Relaxed structures: P63/mmc Ti3Al(10-10) on P42/mnm FeF2(101)

1 cell of Ti3Al(10-10) on 1 of FeF2(101), with [0001] along [010]; the film is strained by −0.1% and −0.8% in the plane and +0.6% along its normal. The learned potential PET-MAD placed the film on the substrate, for up to three pairs of terminations. DFT then relaxed up to 6 Å on each side of the interface, with the rest of the substrate held and the rest of the film rigid, and the same atoms of each slab alone.

The interface (6 Al, 36 F, 18 Fe and 18 Ti atoms), relaxed in r2SCAN+rVV10:
78
Lattice="4.6183 0 0 0 5.6939 0 0 0 51.2" pbc="T T F"
F 1.363 2.624 6.676
F 0.939 5.47 6.677
Fe 2.155 1.055 7.47
Fe 0.147 3.9 7.473
F 3.688 2.197 8.157
F 3.237 5.049 8.157
F 1.393 0.871 9.315
F 0.915 3.713 9.313
Fe 4.576 2.07 10.018
Fe 2.347 4.917 10.015
F 3.708 0.433 10.824
F 3.216 3.282 10.823
F 0.918 2.019 11.832
F 1.391 4.866 11.832
Fe 0 0.301 12.646
Fe 2.309 3.148 12.646
F 3.227 1.429 13.459
F 3.7 4.276 13.459
F 0.918 0.071 14.533
F 1.391 2.918 14.533
Fe 2.309 1.2 15.347
Fe 0 4.047 15.347
F 3.7 2.328 16.161
F 3.227 5.175 16.161
F 1.391 0.97 17.234
F 0.918 3.817 17.234
Fe 0 2.099 18.048
Fe 2.309 4.946 18.048
F 3.7 0.38 18.862
F 3.227 3.227 18.862
F 0.918 1.869 19.936
F 1.391 4.716 19.936
Fe 0 0.15 20.75
Fe 2.309 2.997 20.75
F 3.227 1.279 21.563
F 3.7 4.126 21.563
F 1.391 2.768 22.637
F 0.918 5.615 22.637
Fe 2.309 1.049 23.451
Fe 0 3.896 23.451
F 3.7 2.178 24.265
F 3.227 5.025 24.265
F 1.338 0.913 25.308
F 0.91 3.74 25.375
Fe 4.575 2.043 26.211
Fe 2.28 4.936 26.187
F 3.664 0.382 26.804
F 3.178 3.215 26.965
F 1.015 1.896 28.022
F 1.373 4.88 28.072
Fe 2.17 3.197 28.921
F 3.418 1.541 29.265
F 3.678 4.462 29.293
Fe 0.877 0.451 29.602
Ti 3.371 1.617 31.175
Ti 3.452 4.552 31.186
Al 1.132 3.071 31.932
Ti 1.115 0.221 32.189
Ti 3.442 3.091 33.557
Al 3.43 0.245 33.714
Ti 1.126 1.641 34.545
Ti 1.115 4.531 34.547
Ti 3.427 1.647 36.215
Ti 3.426 4.534 36.214
Al 1.117 0.243 37.039
Ti 1.117 3.091 37.1
Ti 3.426 0.243 38.651
Al 3.427 3.091 38.711
Ti 1.118 1.684 39.534
Ti 1.117 4.498 39.537
Ti 3.425 1.682 41.219
Ti 3.425 4.499 41.221
Al 1.115 3.091 42.002
Ti 1.116 0.243 42.118
Ti 3.426 3.09 43.593
Al 3.424 0.244 43.74
Ti 1.114 1.742 44.419
Ti 1.115 4.44 44.416

The slab of P42/mnm FeF2(101) alone (36 F and 18 Fe atoms), relaxed in r2SCAN+rVV10:
54
Lattice="4.6183 0 0 0 5.6939 0 0 0 35.84" pbc="T T F"
F 1.363 2.624 6.546
F 0.939 5.47 6.547
Fe 2.155 1.055 7.341
Fe 0.147 3.9 7.343
F 3.688 2.197 8.027
F 3.237 5.049 8.027
F 1.393 0.871 9.185
F 0.915 3.713 9.184
Fe 4.576 2.07 9.888
Fe 2.347 4.917 9.886
F 3.708 0.433 10.694
F 3.216 3.282 10.693
F 0.918 2.019 11.702
F 1.391 4.866 11.702
Fe 0 0.301 12.516
Fe 2.309 3.148 12.516
F 3.227 1.429 13.33
F 3.7 4.276 13.33
F 0.918 0.071 14.404
F 1.391 2.918 14.404
Fe 2.309 1.2 15.217
Fe 0 4.047 15.217
F 3.7 2.328 16.031
F 3.227 5.175 16.031
F 1.391 0.97 17.105
F 0.918 3.817 17.105
Fe 0 2.099 17.919
Fe 2.309 4.946 17.919
F 3.7 0.38 18.733
F 3.227 3.227 18.733
F 0.918 1.869 19.806
F 1.391 4.716 19.806
Fe 0 0.15 20.62
Fe 2.309 2.997 20.62
F 3.227 1.279 21.434
F 3.7 4.126 21.434
F 1.391 2.768 22.508
F 0.918 5.615 22.508
Fe 2.309 1.049 23.321
Fe 0 3.896 23.321
F 3.7 2.178 24.135
F 3.227 5.025 24.135
F 1.391 0.943 25.208
F 0.919 3.79 25.208
Fe 0.027 2.1 26.028
Fe 2.282 4.947 26.028
F 3.701 0.406 26.775
F 3.227 3.255 26.775
F 0.944 1.926 27.942
F 1.369 4.773 27.942
Fe 4.501 0.157 28.677
Fe 2.43 3.004 28.677
F 3.263 1.377 29.469
F 3.668 4.224 29.469

The strained slab of P63/mmc Ti3Al(10-10) alone (6 Al and 18 Ti atoms), relaxed in r2SCAN+rVV10:
24
Lattice="4.6183 0 0 0 5.6939 0 0 0 26.88" pbc="T T F"
Ti 3.443 1.61 6.877
Ti 3.443 4.638 6.878
Al 1.134 3.124 7.533
Ti 1.134 0.277 7.739
Ti 3.443 3.124 9.158
Al 3.443 0.277 9.295
Ti 1.134 1.677 10.094
Ti 1.134 4.57 10.093
Ti 3.445 1.679 11.78
Ti 3.443 4.566 11.779
Al 1.135 0.276 12.604
Ti 1.135 3.123 12.664
Ti 3.444 0.275 14.216
Al 3.444 3.123 14.275
Ti 1.135 1.716 15.099
Ti 1.134 4.53 15.101
Ti 3.442 1.714 16.784
Ti 3.442 4.531 16.785
Al 1.132 3.124 17.566
Ti 1.134 0.276 17.683
Ti 3.443 3.123 19.158
Al 3.441 0.277 19.305
Ti 1.131 1.775 19.984
Ti 1.132 4.472 19.981

The interface (6 Al, 36 F, 18 Fe and 18 Ti atoms), relaxed in r2SCAN+rVV10:
78
Lattice="4.6183 0 0 0 5.6939 0 0 0 51.2" pbc="T T F"
F 1.363 2.624 6.8
F 0.939 5.47 6.8
Fe 2.155 1.055 7.594
Fe 0.147 3.9 7.596
F 3.688 2.197 8.28
F 3.237 5.049 8.281
F 1.393 0.871 9.438
F 0.915 3.713 9.437
Fe 4.576 2.07 10.141
Fe 2.347 4.917 10.139
F 3.708 0.433 10.948
F 3.216 3.282 10.947
F 0.918 2.019 11.955
F 1.391 4.866 11.955
Fe 0 0.301 12.769
Fe 2.309 3.148 12.769
F 3.227 1.429 13.583
F 3.7 4.276 13.583
F 0.918 0.071 14.657
F 1.391 2.918 14.657
Fe 2.309 1.2 15.471
Fe 0 4.047 15.471
F 3.7 2.328 16.284
F 3.227 5.175 16.284
F 1.391 0.97 17.358
F 0.918 3.817 17.358
Fe 0 2.099 18.172
Fe 2.309 4.946 18.172
F 3.7 0.38 18.986
F 3.227 3.227 18.986
F 0.918 1.869 20.059
F 1.391 4.716 20.059
Fe 0 0.15 20.873
Fe 2.309 2.997 20.873
F 3.227 1.279 21.687
F 3.7 4.126 21.687
F 1.391 2.768 22.761
F 0.918 5.615 22.761
Fe 2.309 1.049 23.575
Fe 0 3.896 23.575
F 3.7 2.178 24.388
F 3.227 5.025 24.388
F 1.34 0.825 25.377
F 0.928 3.667 25.535
Fe 4.588 2.053 26.295
Fe 2.292 4.898 26.326
F 3.665 0.454 26.739
F 3.271 3.28 27.316
F 1.025 1.897 28.033
F 1.429 4.803 28.221
Fe 2.208 3.118 29.118
F 3.617 0.288 29.208
Fe 0.957 0.566 29.569
F 0.419 3.792 30.407
Ti 3.332 0.811 31.027
Al 3.42 3.587 31.297
Ti 1.169 2.235 31.848
Ti 1.165 5.084 31.993
Ti 3.541 2.139 33.624
Ti 3.525 4.992 33.659
Al 1.215 3.571 34.412
Ti 1.225 0.722 34.515
Al 3.525 0.723 36.117
Ti 3.524 3.569 36.058
Ti 1.215 2.13 36.944
Ti 1.216 5.01 36.941
Ti 3.525 2.126 38.624
Ti 3.524 5.013 38.623
Al 1.215 0.723 39.448
Ti 1.215 3.57 39.509
Ti 3.524 0.725 41.053
Al 3.52 3.571 41.103
Ti 1.215 4.998 41.949
Ti 1.214 2.144 41.951
Ti 3.526 2.167 43.574
Ti 3.526 4.974 43.575
Al 1.214 3.573 44.398
Ti 1.215 0.727 44.465

The strained slab of P63/mmc Ti3Al(10-10) alone (6 Al and 18 Ti atoms), relaxed in r2SCAN+rVV10:
24
Lattice="4.6183 0 0 0 5.6939 0 0 0 26.88" pbc="T T F"
Ti 3.392 0.732 6.735
Al 3.391 3.58 6.816
Ti 1.082 2.148 7.634
Ti 1.082 5.012 7.633
Ti 3.391 2.162 9.305
Ti 3.391 4.998 9.305
Al 1.082 3.58 10.085
Ti 1.082 0.734 10.187
Ti 3.391 3.579 11.72
Al 3.391 0.733 11.779
Ti 1.082 2.14 12.605
Ti 1.083 5.02 12.603
Ti 3.392 2.136 14.286
Ti 3.391 5.023 14.285
Al 1.082 0.732 15.11
Ti 1.082 3.58 15.17
Ti 3.391 0.735 16.715
Al 3.387 3.581 16.765
Ti 1.081 2.154 17.613
Ti 1.082 5.008 17.611
Ti 3.393 2.177 19.236
Ti 3.393 4.984 19.237
Ti 1.081 0.737 20.127
Al 1.08 3.583 20.06
